Relaxed structures from a DFT study of CH3CH(CH3)NCH2 adsorbed on Al/Co-terminated CoAl(110)

They can include metastable forms and reference structures, such as a clean host or a free molecule. Learned potentials proposed many of the starting structures, and made any amorphous part.

A slab (Al32C4Co32H9N), relaxed in rev-vdW-DF2 with the first 32 atoms held:
78
Lattice="9.8332 0 0 -3.2777 9.2708 0 0 0 25" pbc="T T F"
Al 0 0 6
Co 2.458 0 6
Al 4.917 0 6
Co 7.375 0 6
Co -0.819 2.318 6
Al 1.639 2.318 6
Co 4.097 2.318 6
Al 6.555 2.318 6
Al -1.639 4.635 6
Co 0.819 4.635 6
Al 3.278 4.635 6
Co 5.736 4.635 6
Co -2.458 6.953 6
Al 0 6.953 6
Co 2.458 6.953 6
Al 4.917 6.953 6
Co 0.819 1.159 8.007
Al 3.278 1.159 8.007
Co 5.736 1.159 8.007
Al 8.194 1.159 8.007
Al 0 3.477 8.007
Co 2.458 3.477 8.007
Al 4.917 3.477 8.007
Co 7.375 3.477 8.007
Co -0.819 5.794 8.007
Al 1.639 5.794 8.007
Co 4.097 5.794 8.007
Al 6.555 5.794 8.007
Al -1.639 8.112 8.007
Co 0.819 8.112 8.007
Al 3.278 8.112 8.007
Co 5.736 8.112 8.007
Co 2.453 0.006 9.999
Co -0.796 2.323 10.031
Al 1.636 2.324 10.017
Co 4.082 2.326 10.021
Al 6.559 2.314 10.001
Co 0.815 4.618 10.026
Al 3.274 4.624 10.049
Co 5.728 4.63 10
Al 8.182 4.64 10.019
Co 2.471 6.949 9.982
Al 4.919 6.946 10.011
Al 0.003 6.958 9.986
Co 7.369 6.956 9.988
Al 1.654 9.264 10.017
Co 4.108 9.267 9.996
Al 6.555 9.265 10.021
Co 5.789 1.169 11.937
Co 7.351 3.444 11.933
Co -0.804 5.849 11.904
Co 0.823 8.074 11.929
Co 5.732 8.078 11.938
Co 0.906 1.132 12.007
Al 1.662 5.806 12.034
Co 4.124 5.806 11.955
Al 3.393 1.081 12.079
Al 8.229 1.154 12.109
Co 2.438 3.34 12.08
Al 4.917 3.468 12.136
Al 6.584 5.771 12.139
Al -1.627 8.099 12.116
Al 3.276 8.117 12.139
Al -0.108 3.577 12.21
H 0.804 1.277 13.618
C 1.716 2.116 13.584
N 1.218 3.423 13.653
H 2.377 1.804 14.41
H 1.046 5.25 14.602
H 3.468 4.687 14.703
C 1.353 4.227 14.898
H -0.674 3.695 15.488
C 2.769 4.287 15.455
H 3.132 3.299 15.778
C 0.339 3.704 15.917
H 0.594 2.679 16.231
H 2.789 4.949 16.333
H 0.335 4.344 16.81

A slab (Al32C4Co32H9N), relaxed in rev-vdW-DF2 with the first 32 atoms held:
78
Lattice="9.8332 0 0 -3.2777 9.2708 0 0 0 25" pbc="T T F"
Al 0 0 6
Co 2.458 0 6
Al 4.917 0 6
Co 7.375 0 6
Co -0.819 2.318 6
Al 1.639 2.318 6
Co 4.097 2.318 6
Al 6.555 2.318 6
Al -1.639 4.635 6
Co 0.819 4.635 6
Al 3.278 4.635 6
Co 5.736 4.635 6
Co -2.458 6.953 6
Al 0 6.953 6
Co 2.458 6.953 6
Al 4.917 6.953 6
Co 0.819 1.159 8.007
Al 3.278 1.159 8.007
Co 5.736 1.159 8.007
Al 8.194 1.159 8.007
Al 0 3.477 8.007
Co 2.458 3.477 8.007
Al 4.917 3.477 8.007
Co 7.375 3.477 8.007
Co -0.819 5.794 8.007
Al 1.639 5.794 8.007
Co 4.097 5.794 8.007
Al 6.555 5.794 8.007
Al -1.639 8.112 8.007
Co 0.819 8.112 8.007
Al 3.278 8.112 8.007
Co 5.736 8.112 8.007
Al 9.822 0.001 10.02
Al 1.641 2.322 9.985
Co 4.11 2.313 9.981
Al 6.557 2.309 10.011
Co 9.007 2.319 9.987
Co 0.812 4.643 9.994
Al 3.293 4.631 10.011
Co 5.746 4.632 9.994
Al 8.191 4.628 10.012
Co -2.433 6.958 10.033
Al -0.001 6.964 10.019
Co 2.443 6.965 10.024
Al 4.922 6.952 10.005
Co -0.826 9.25 10.032
Co 4.089 9.265 10.002
Al 1.635 9.258 10.053
Co 0.836 1.201 11.905
Co 2.467 3.444 11.918
Co 7.374 3.446 11.933
Co 4.144 5.804 11.937
Co 5.721 8.086 11.939
Al 3.299 1.168 12.026
Co 5.762 1.172 11.957
Co -0.75 5.764 11.992
Al 8.222 1.138 12.138
Al 0.019 3.458 12.102
Al 4.918 3.486 12.132
Al 1.748 5.716 12.068
Al 6.583 5.795 12.107
Co 0.799 7.98 12.109
Al 3.281 8.108 12.153
Al -1.733 8.213 12.272
H -0.863 5.842 13.584
C 0.076 6.685 13.551
N -0.394 7.993 13.73
H 0.737 6.327 14.365
H 3.882 1.244 14.572
H 2.103 1.195 14.776
C -0.182 8.553 15.096
C 3.058 0.796 15.153
H 0.821 8.212 15.421
H -2.251 8.267 15.692
H -1.218 6.845 15.995
C -1.249 7.944 16.014
H 3.18 1.127 16.196
H -1.092 8.275 17.05

A slab (Al32C4Co32H9N), relaxed in rev-vdW-DF2 with the first 32 atoms held:
78
Lattice="9.8332 0 0 -3.2777 9.2708 0 0 0 25" pbc="T T F"
Al 0 0 6
Co 2.458 0 6
Al 4.917 0 6
Co 7.375 0 6
Co -0.819 2.318 6
Al 1.639 2.318 6
Co 4.097 2.318 6
Al 6.555 2.318 6
Al -1.639 4.635 6
Co 0.819 4.635 6
Al 3.278 4.635 6
Co 5.736 4.635 6
Co -2.458 6.953 6
Al 0 6.953 6
Co 2.458 6.953 6
Al 4.917 6.953 6
Co 0.819 1.159 8.007
Al 3.278 1.159 8.007
Co 5.736 1.159 8.007
Al 8.194 1.159 8.007
Al 0 3.477 8.007
Co 2.458 3.477 8.007
Al 4.917 3.477 8.007
Co 7.375 3.477 8.007
Co -0.819 5.794 8.007
Al 1.639 5.794 8.007
Co 4.097 5.794 8.007
Al 6.555 5.794 8.007
Al -1.639 8.112 8.007
Co 0.819 8.112 8.007
Al 3.278 8.112 8.007
Co 5.736 8.112 8.007
Al 4.905 0.001 10.018
Co -0.806 2.314 9.981
Al 1.641 2.31 10.013
Co 4.091 2.32 9.987
Al 6.559 2.322 9.986
Al -1.623 4.63 10.012
Co 0.83 4.631 9.996
Al 3.275 4.629 10.016
Co 5.73 4.644 9.995
Al 0.006 6.951 10.004
Co 2.483 6.958 10.032
Al 4.915 6.963 10.018
Co 7.359 6.963 10.021
Co -0.827 9.266 10
Co 4.091 9.251 10.031
Al 6.551 9.259 10.05
Co 5.75 1.201 11.903
Co 2.458 3.446 11.936
Co 7.384 3.444 11.922
Co -0.771 5.801 11.937
Co 0.806 8.085 11.937
Co 0.844 1.168 11.957
Al 8.217 1.17 12.025
Co 4.17 5.771 11.998
Al 3.304 1.138 12.135
Al 0.002 3.482 12.139
Al 4.934 3.462 12.104
Al 6.666 5.718 12.072
Al 1.669 5.794 12.111
Co 5.712 7.982 12.096
Al -1.633 8.102 12.134
Al 3.186 8.209 12.264
H 4.069 5.872 13.596
C 5.006 6.709 13.56
N 4.522 8.015 13.728
H 5.663 6.352 14.375
H 0.052 0.425 14.712
H 7.542 1.464 14.666
H 6.124 0.441 14.989
C 4.745 8.639 15.074
H 6.845 8.016 15.25
C 7.174 0.617 15.266
C 6.216 8.91 15.38
H 4.376 7.871 15.782
H 7.212 0.92 16.323
H 6.321 9.25 16.421

A slab (Al32C4Co32H9N), relaxed in rev-vdW-DF2 with the first 32 atoms held:
78
Lattice="9.8332 0 0 -3.2777 9.2708 0 0 0 25" pbc="T T F"
Al 0 0 6
Co 2.458 0 6
Al 4.917 0 6
Co 7.375 0 6
Co -0.819 2.318 6
Al 1.639 2.318 6
Co 4.097 2.318 6
Al 6.555 2.318 6
Al -1.639 4.635 6
Co 0.819 4.635 6
Al 3.278 4.635 6
Co 5.736 4.635 6
Co -2.458 6.953 6
Al 0 6.953 6
Co 2.458 6.953 6
Al 4.917 6.953 6
Co 0.819 1.159 8.007
Al 3.278 1.159 8.007
Co 5.736 1.159 8.007
Al 8.194 1.159 8.007
Al 0 3.477 8.007
Co 2.458 3.477 8.007
Al 4.917 3.477 8.007
Co 7.375 3.477 8.007
Co -0.819 5.794 8.007
Al 1.639 5.794 8.007
Co 4.097 5.794 8.007
Al 6.555 5.794 8.007
Al -1.639 8.112 8.007
Co 0.819 8.112 8.007
Al 3.278 8.112 8.007
Co 5.736 8.112 8.007
Al 0.007 0 10.017
Co 2.462 0 9.999
Al 1.642 2.317 10.002
Co 4.119 2.325 10.026
Al 6.558 2.315 10.04
Co 9.005 2.332 10.006
Co 0.812 4.635 10
Al 3.268 4.639 10.022
Co 5.73 4.618 10.027
Al 8.189 4.629 10.046
Al 0.001 6.95 10.007
Co -2.448 6.954 9.986
Co 2.453 6.955 9.993
Al 4.92 6.956 9.988
Al 1.634 9.262 10.018
Co 4.089 9.27 9.988
Co 0.857 1.176 11.939
Co 2.435 3.445 11.93
Co -0.794 5.819 11.946
Co 4.115 5.849 11.91
Co 0.81 8.085 11.937
Co 5.733 8.08 11.924
Co 5.814 1.125 12.004
Co 7.354 3.375 12.047
Al 8.268 1.097 12.081
Al 3.316 1.153 12.113
Al -0.018 3.478 12.138
Al 1.665 5.775 12.134
Al 6.584 5.807 12.06
Al -1.646 8.127 12.138
Al 3.276 8.112 12.14
Al 4.835 3.558 12.22
N 6.129 3.252 13.633
C 5.944 1.819 13.881
H 6.788 1.378 14.443
H 5.019 1.607 14.447
H 6.348 5.161 14.437
H -1.335 4.023 14.841
C 6.329 4.122 14.83
H 4.193 4.193 15.255
C 7.657 3.865 15.533
C 5.141 4.023 15.789
H 7.713 2.836 15.923
H 5.098 3.038 16.277
H 7.774 4.553 16.383
H 5.235 4.786 16.575
